Relaxed structures: InSnI3

One point defect at a time was put into InSnI3: In vacancy; Sn vacancy. The perfect cell has 30 atoms. Its lattice was held, and the atoms relaxed.

InSnI3 (R-3), relaxed in r2SCAN (VASP):
{"group": "R-3", "cell": {"a": 8.12, "c": 23.799}, "sites": [["I", "18f", 0.0089, 0.6422, 0.9216], ["In", "6c", 0, 0, 0.1537], ["Sn", "6c", 0, 0, 0.3347]]}

InSnI3 (R-3), relaxed in PBEsol (VASP):
{"group": "R-3", "cell": {"a": 7.979, "c": 23.301}, "sites": [["I", "18f", 0.0083, 0.6414, 0.9201], ["In", "6c", 0, 0, 0.1543], ["Sn", "6c", 0, 0, 0.3353]]}

InSnI3 (R-3), relaxed in LDA (SIESTA) (doubtful: it relaxed to a cell whose proportions differ from the given one's by over 8%):
{"group": "R-3", "cell": {"a": 8.062, "c": 21.03}, "sites": [["I", "18f", 0.0087, 0.5991, 0.907], ["In", "6c", 0, 0, 0.1292], ["Sn", "6c", 0, 0, 0.3337]]}

A neutral In vacancy in InSnI3 (R-3), 30-atom cell, relaxed in r2SCAN (VASP):
29
Lattice="-8.1197 0 0 -4.0599 -7.0319 0 0 0 23.7988" pbc="T T T"
I -9.451 -6.874 1.882
I -5.561 -4.748 1.882
I -9.347 -2.442 1.882
In 0 0 3.646
In -8.12 -4.688 4.163
I -2.965 -4.748 6.03
I -6.689 -2.09 6.03
I -2.526 -0.194 6.03
Sn -4.06 -2.344 7.905
Sn 0 0 7.938
I -5.19 -4.626 9.766
I -1.519 -2.182 9.766
I -5.471 -0.224 9.766
In -8.12 -4.688 11.717
In -4.06 -2.344 12.257
I -6.799 -6.874 14.001
I -10.673 -4.739 14.001
I -6.887 -2.451 14.001
Sn -8.12 -4.688 15.953
Sn 0 0 15.991
I -9.657 -6.841 17.738
I -5.486 -4.943 17.738
I -9.215 -2.28 17.738
In -4.06 -2.344 19.517
I -2.61 -4.353 21.948
I -6.525 -2.595 21.948
I -3.045 -0.084 21.948
Sn -8.12 -4.688 23.726
Sn -4.06 -2.344 23.743

A neutral In vacancy in InSnI3 (R-3), 30-atom cell, relaxed in PBEsol (VASP):
29
Lattice="-7.979 0 0 -3.9895 -6.91 0 0 0 23.3006" pbc="T T T"
I -9.213 -6.801 1.802
I -5.461 -4.578 1.802
I -9.263 -2.441 1.802
In 0 0 3.592
In -7.979 -4.607 4.013
I -2.841 -4.682 5.922
I -6.623 -2.109 5.922
I -2.504 -0.119 5.922
Sn -3.989 -2.303 7.717
Sn 0 0 7.818
I -5.114 -4.53 9.62
I -1.499 -2.163 9.62
I -5.356 -0.216 9.62
In -7.979 -4.607 11.499
In -3.989 -2.303 11.987
I -6.622 -6.713 13.731
I -10.482 -4.729 13.731
I -6.833 -2.378 13.731
Sn 0 0 15.641
Sn -7.979 -4.607 15.7
I -9.426 -6.829 17.399
I -5.331 -4.749 17.399
I -9.179 -2.242 17.399
In -3.989 -2.303 19.159
I -2.552 -4.279 21.383
I -6.419 -2.56 21.383
I -2.997 -0.071 21.383
Sn -7.979 -4.607 23.143
Sn -3.989 -2.303 23.26

A neutral In vacancy in InSnI3 (R-3), 30-atom cell, relaxed in LDA (SIESTA) (doubtful: it relaxed to a cell whose proportions differ from the given one's by over 8%):
29
Lattice="-8.0616 0 0 -4.0308 -6.9816 0 0 0 21.0301" pbc="T T T"
Sn -4.031 -2.327 0.029
I -9.143 -6.694 1.644
I -5.754 -4.572 1.644
I -9.287 -2.698 1.644
In 0 0 2.748
In -8.062 -4.654 4.052
I -3.311 -4.657 4.933
I -6.408 -1.786 4.933
I -2.373 -0.539 4.933
Sn 0 0 6.912
Sn -4.031 -2.327 6.951
I -4.92 -4.631 8.841
I -1.591 -1.946 8.841
I -5.581 -0.405 8.841
In -8.062 -4.654 10.133
In -4.031 -2.327 11.135
I -6.563 -6.677 12.311
I -10.562 -4.941 12.311
I -7.06 -2.345 12.311
Sn -8.062 -4.654 14.309
Sn 0 0 14.308
I -9.692 -6.517 16.174
I -5.633 -5.136 16.174
I -8.859 -2.311 16.174
In -4.031 -2.327 17.029
I -2.951 -4.542 19.278
I -6.489 -2.155 19.278
I -2.652 -0.284 19.278
Sn -8.062 -4.654 20.513

A neutral Sn vacancy in InSnI3 (R-3), 30-atom cell, relaxed in r2SCAN (VASP):
29
Lattice="-8.1197 0 0 -4.0599 -7.0319 0 0 0 23.7988" pbc="T T T"
I -9.338 -6.921 1.562
I -5.577 -4.626 1.562
I -9.445 -2.516 1.562
In 0 0 3.874
In -8.12 -4.688 4.29
I -2.812 -4.803 6.093
I -6.813 -2.195 6.093
I -2.554 -0.034 6.093
Sn -4.06 -2.344 8.08
Sn 0 0 8.058
I -5.024 -4.623 9.9
I -1.604 -2.039 9.9
I -5.552 -0.37 9.9
In -8.12 -4.688 11.88
In -4.06 -2.344 12.648
I -6.71 -6.683 14.187
I -10.552 -4.912 14.187
I -7.097 -2.469 14.187
Sn -8.12 -4.688 15.87
I -4.959 -4.639 17.966
I -1.622 -1.975 17.966
I -5.598 -0.418 17.966
In -4.06 -2.344 19.363
In 0 0 20.113
I -2.505 -4.105 21.477
I -6.362 -2.81 21.477
I -3.313 -0.117 21.477
Sn -4.06 -2.344 23.511
Sn -8.12 -4.688 23.721

A neutral Sn vacancy in InSnI3 (R-3), 30-atom cell, relaxed in PBEsol (VASP):
29
Lattice="-7.979 0 0 -3.9895 -6.91 0 0 0 23.3006" pbc="T T T"
I -9.185 -6.806 1.556
I -5.471 -4.552 1.556
I -9.281 -2.462 1.556
In 0 0 3.795
In -7.979 -4.607 4.127
I -2.765 -4.701 5.946
I -6.679 -2.165 5.946
I -2.525 -0.044 5.946
Sn -3.989 -2.303 7.86
Sn 0 0 7.933
I -4.951 -4.544 9.734
I -1.569 -2.016 9.734
I -5.449 -0.351 9.734
In -7.979 -4.607 11.656
In -3.989 -2.303 12.328
I -6.605 -6.602 13.903
I -10.394 -4.799 13.903
I -6.938 -2.419 13.903
Sn -7.979 -4.607 15.6
I -4.928 -4.576 17.548
I -1.552 -1.98 17.548
I -5.488 -0.355 17.548
In -3.989 -2.303 18.938
In 0 0 19.669
I -2.46 -4.064 21.037
I -6.279 -2.748 21.037
I -3.23 -0.098 21.037
Sn -7.979 -4.607 23.132
Sn -3.989 -2.303 23.115
